Relaxed crystal structures

KMnO2 (P21/m), relaxed in r2SCAN+U:
{"group": "P2_1/m", "cell": {"a": 6.237, "b": 11.323, "c": 10.112, "beta": 94.74}, "sites": [["K", "2e", 0.0764, 0.25, 0.1767], ["K", "2e", 0.8318, 0.25, 0.5742], ["K", "4f", 0.0644, 0.6055, 0.1174], ["K", "4f", 0.1875, 0.0367, 0.4132], ["Mn", "2e", 0.3584, 0.25, 0.7185], ["Mn", "2e", 0.6211, 0.25, 0.2698], ["Mn", "4f", 0.3634, 0.0012, 0.7301], ["Mn", "4f", 0.4851, 0.1246, 0.0102], ["O", "2e", 0.2954, 0.25, 0.9436], ["O", "2e", 0.6864, 0.25, 0.0538], ["O", "4f", 0.1637, 0.1212, 0.6685], ["O", "4f", 0.192, 0.6279, 0.6602], ["O", "4f", 0.3074, 0.5016, 0.9426], ["O", "4f", 0.4233, 0.122, 0.2275], ["O", "4f", 0.4321, 0.6264, 0.2689]]}

KMn3O6 (Cm), relaxed in r2SCAN+U:
{"group": "Cm", "cell": {"a": 5.121, "b": 8.548, "c": 6.632, "beta": 103.93}, "sites": [["K", "2a", 0.166, 0, 0.5], ["Mn", "2a", -0.0024, 0, -0.0066], ["Mn", "4b", 0.003, 0.335, 0.0044], ["O", "2a", 0.4195, 0, 0.1652], ["O", "2a", 0.5806, 0, 0.8404], ["O", "4b", 0.3778, 0.3329, 0.1496], ["O", "4b", 0.631, 0.3306, 0.8528]]}

KMn4O8 (C2/m), relaxed in r2SCAN+U:
{"group": "C2/m", "cell": {"a": 10.132, "b": 5.705, "c": 7.293, "beta": 116.39}, "sites": [["K", "2d", 0.5, 0, 0.5], ["Mn", "2a", 0, 0, 0], ["Mn", "2b", 0, 0.5, 0], ["Mn", "4e", 0.25, 0.25, 0], ["O", "4i", 0.2337, 0, 0.1565], ["O", "4i", 0.7129, 0, 0.1491], ["O", "8j", 0.4615, 0.246, 0.1463]]}

KMn4O8 (C2/m), relaxed in HSE06:
{"group": "C2/m", "cell": {"a": 10.086, "b": 5.668, "c": 7.33, "beta": 116.21}, "sites": [["K", "2d", 0.5, 0, 0.5], ["Mn", "2a", 0, 0, 0], ["Mn", "2b", 0, 0.5, 0], ["Mn", "4e", 0.25, 0.25, 0], ["O", "4i", 0.2341, 0, 0.1546], ["O", "4i", 0.7121, 0, 0.1465], ["O", "8j", 0.4607, 0.246, 0.1436]]}

KMn5O10 (C2/m), relaxed in r2SCAN+U:
{"group": "C2/m", "cell": {"a": 5.038, "b": 14.259, "c": 6.847, "beta": 106.39}, "sites": [["K", "2a", 0, 0, 0], ["Mn", "2d", 0, 0.5, 0.5], ["Mn", "4h", 0, 0.0989, 0.5], ["Mn", "4h", 0, 0.2999, 0.5], ["O", "4i", 0.1926, 0, 0.6593], ["O", "8j", 0.2237, 0.2001, 0.6449], ["O", "8j", 0.2257, 0.3984, 0.6462]]}

MnO2 (C2/m), relaxed in r2SCAN+U:
{"group": "C2/m", "cell": {"a": 13.734, "b": 2.864, "c": 14.303, "beta": 92.82}, "sites": [["Mn", "2c", 0, 0, 0.5], ["Mn", "4i", 0.0159, 0, 0.1535], ["Mn", "4i", 0.5079, 0, 0.327], ["Mn", "4i", 0.3409, 0, 0.0078], ["O", "4i", 0.4454, 0, 0.0983], ["O", "4i", 0.1055, 0, 0.0578], ["O", "4i", 0.7776, 0, 0.0678], ["O", "4i", 0.5818, 0, 0.2177], ["O", "4i", 0.9419, 0, 0.2632], ["O", "4i", 0.0743, 0, 0.3909], ["O", "4i", 0.4336, 0, 0.4362]]}

KMn6O12 (P-1), relaxed in r2SCAN+U:
{"group": "P-1", "cell": {"a": 7.67, "b": 5.716, "c": 7.329, "alpha": 68.04, "beta": 72.66, "gamma": 79.15}, "sites": [["K", "1b", 0, 0, 0.5], ["Mn", "1a", 0, 0, 0], ["Mn", "1c", 0, 0.5, 0], ["Mn", "2i", 0.3341, 0.1642, 0.0026], ["Mn", "2i", 0.3343, 0.6647, 0.0075], ["O", "2i", 0.2098, 0.8739, 0.161], ["O", "2i", 0.1853, 0.3787, 0.1517], ["O", "2i", 0.8526, 0.2223, 0.1416], ["O", "2i", 0.8514, 0.7156, 0.1417], ["O", "2i", 0.5254, 0.0524, 0.1435], ["O", "2i", 0.5259, 0.5474, 0.1432]]}

KMn5O10 (P-1), relaxed in r2SCAN+U:
{"group": "P-1", "cell": {"a": 7.718, "b": 4.973, "c": 6.763, "alpha": 98.37, "beta": 96.35, "gamma": 109.98}, "sites": [["K", "1f", 0.5, 0, 0.5], ["Mn", "1a", 0, 0, 0], ["Mn", "2i", 0.2011, 0.5974, 0.0031], ["Mn", "2i", 0.4012, 0.1984, 0.0054], ["O", "2i", 0.2501, 0.9694, 0.1597], ["O", "2i", 0.4249, 0.5728, 0.1488], ["O", "2i", 0.0179, 0.3796, 0.142], ["O", "2i", 0.6243, 0.1742, 0.1466], ["O", "2i", 0.8141, 0.7741, 0.1389]]}

KMn5O10 (I4/m), relaxed in r2SCAN+U:
{"group": "I4/m", "cell": {"a": 9.875, "c": 14.358}, "sites": [["K", "4e", 0, 0, 0.1104], ["K", "4e", 0, 0, 0.3441], ["Mn", "8h", 0.3495, 0.1601, 0], ["Mn", "16i", 0.3478, 0.1652, 0.2009], ["Mn", "16i", 0.3509, 0.1709, 0.4008], ["O", "8h", 0.1372, 0.2035, 0], ["O", "16i", 0.1556, 0.1997, 0.2029], ["O", "16i", 0.1602, 0.2078, 0.3994], ["O", "8h", 0.5509, 0.1611, 0], ["O", "16i", 0.5417, 0.1663, 0.1989], ["O", "16i", 0.5406, 0.1655, 0.3956]]}

KMn5O10 (P-1), relaxed in r2SCAN+U:
{"group": "P-1", "cell": {"a": 6.969, "b": 5.726, "c": 9.678, "alpha": 89.8, "beta": 87.6, "gamma": 78.09}, "sites": [["K", "2i", 0.4929, 0.3453, 0.3441], ["Mn", "2i", 0.006, 0.9984, 0.2366], ["Mn", "2i", -0.0025, 0.501, 0.2319], ["Mn", "2i", 0.0016, 0.2534, 0.5002], ["Mn", "2i", 0.6827, 0.3287, 0.0149], ["Mn", "2i", 0.6815, 0.8294, 0.0184], ["O", "2i", 0.8523, 0.2797, 0.165], ["O", "2i", 0.8567, 0.7935, 0.1642], ["O", "2i", 0.8109, 0.0465, 0.9192], ["O", "2i", 0.805, 0.55, 0.9275], ["O", "2i", 0.5322, 0.1185, 0.1019], ["O", "2i", 0.5355, 0.6126, 0.105], ["O", "2i", 0.137, 0.2147, 0.3239], ["O", "2i", 0.1371, 0.7171, 0.3248], ["O", "2i", 0.8593, 0.0374, 0.4148], ["O", "2i", 0.8441, 0.5369, 0.4371]]}

MnO2 (C2/m), relaxed in r2SCAN+U:
{"group": "C2/m", "cell": {"a": 13.705, "b": 2.865, "c": 36.853, "beta": 97.12}, "sites": [["Mn", "4i", 0.0113, 0, 0.0601], ["Mn", "4i", 0.5478, 0, 0.1279], ["Mn", "4i", 0.0845, 0, 0.1955], ["Mn", "4i", 0.6213, 0, 0.2632], ["Mn", "4i", 0.158, 0, 0.3309], ["Mn", "4i", 0.6948, 0, 0.3985], ["Mn", "4i", 0.2316, 0, 0.4662], ["Mn", "4i", 0.6605, 0, 0.0033], ["O", "4i", 0.573, 0, 0.0389], ["O", "4i", 0.0945, 0, 0.9778], ["O", "4i", 0.2352, 0, 0.0266], ["O", "4i", 0.1034, 0, 0.1034], ["O", "4i", 0.6405, 0, 0.171], ["O", "4i", 0.1773, 0, 0.2386], ["O", "4i", 0.714, 0, 0.3063], ["O", "4i", 0.2508, 0, 0.3739], ["O", "4i", 0.7876, 0, 0.4416], ["O", "4i", 0.3244, 0, 0.5092], ["O", "4i", 0.4559, 0, 0.0847], ["O", "4i", 0.9917, 0, 0.1525], ["O", "4i", 0.5286, 0, 0.2201], ["O", "4i", 0.0653, 0, 0.2878], ["O", "4i", 0.6021, 0, 0.3554], ["O", "4i", 0.1388, 0, 0.4231]]}

MnO2 (C2/m), relaxed in r2SCAN+U:
{"group": "C2/m", "cell": {"a": 13.72, "b": 2.865, "c": 34.15, "beta": 94.35}, "sites": [["Mn", "4i", 0.3412, 0, 0.0033], ["Mn", "4i", 0.0203, 0, 0.0644], ["Mn", "4i", 0.5172, 0, 0.1372], ["Mn", "4i", 0.014, 0, 0.2098], ["Mn", "4i", 0.5104, 0, 0.2823], ["Mn", "4i", 0.0069, 0, 0.3549], ["Mn", "4i", 0.5034, 0, 0.4274], ["Mn", "2c", 0, 0, 0.5], ["O", "4i", 0.4481, 0, 0.0413], ["O", "4i", 0.893, 0, 0.9758], ["O", "4i", 0.7795, 0, 0.0285], ["O", "4i", 0.9494, 0, 0.1105], ["O", "4i", 0.4458, 0, 0.183], ["O", "4i", 0.9424, 0, 0.2555], ["O", "4i", 0.4389, 0, 0.3281], ["O", "4i", 0.9354, 0, 0.4006], ["O", "4i", 0.4319, 0, 0.4732], ["O", "4i", 0.588, 0, 0.0914], ["O", "4i", 0.0854, 0, 0.164], ["O", "4i", 0.582, 0, 0.2366], ["O", "4i", 0.0785, 0, 0.3092], ["O", "4i", 0.575, 0, 0.3817], ["O", "4i", 0.0715, 0, 0.4543]]}

MnO2 (C2/m), relaxed in r2SCAN:
{"group": "C2/m", "cell": {"a": 13.7, "b": 2.848, "c": 33.963, "beta": 94.5}, "sites": [["Mn", "4i", 0.3411, 0, 0.0033], ["Mn", "4i", 0.0207, 0, 0.0646], ["Mn", "4i", 0.518, 0, 0.1375], ["Mn", "4i", 0.0146, 0, 0.2101], ["Mn", "4i", 0.5113, 0, 0.2825], ["Mn", "4i", 0.0073, 0, 0.3551], ["Mn", "4i", 0.5039, 0, 0.4274], ["Mn", "2c", 0, 0, 0.5], ["O", "4i", 0.4482, 0, 0.0412], ["O", "4i", 0.8929, 0, 0.9755], ["O", "4i", 0.7798, 0, 0.0286], ["O", "4i", 0.9501, 0, 0.1107], ["O", "4i", 0.4462, 0, 0.1831], ["O", "4i", 0.9429, 0, 0.2557], ["O", "4i", 0.4392, 0, 0.328], ["O", "4i", 0.9355, 0, 0.4006], ["O", "4i", 0.4319, 0, 0.473], ["O", "4i", 0.5884, 0, 0.0916], ["O", "4i", 0.0865, 0, 0.1645], ["O", "4i", 0.583, 0, 0.2369], ["O", "4i", 0.0795, 0, 0.3095], ["O", "4i", 0.5757, 0, 0.3819], ["O", "4i", 0.0721, 0, 0.4545]]}
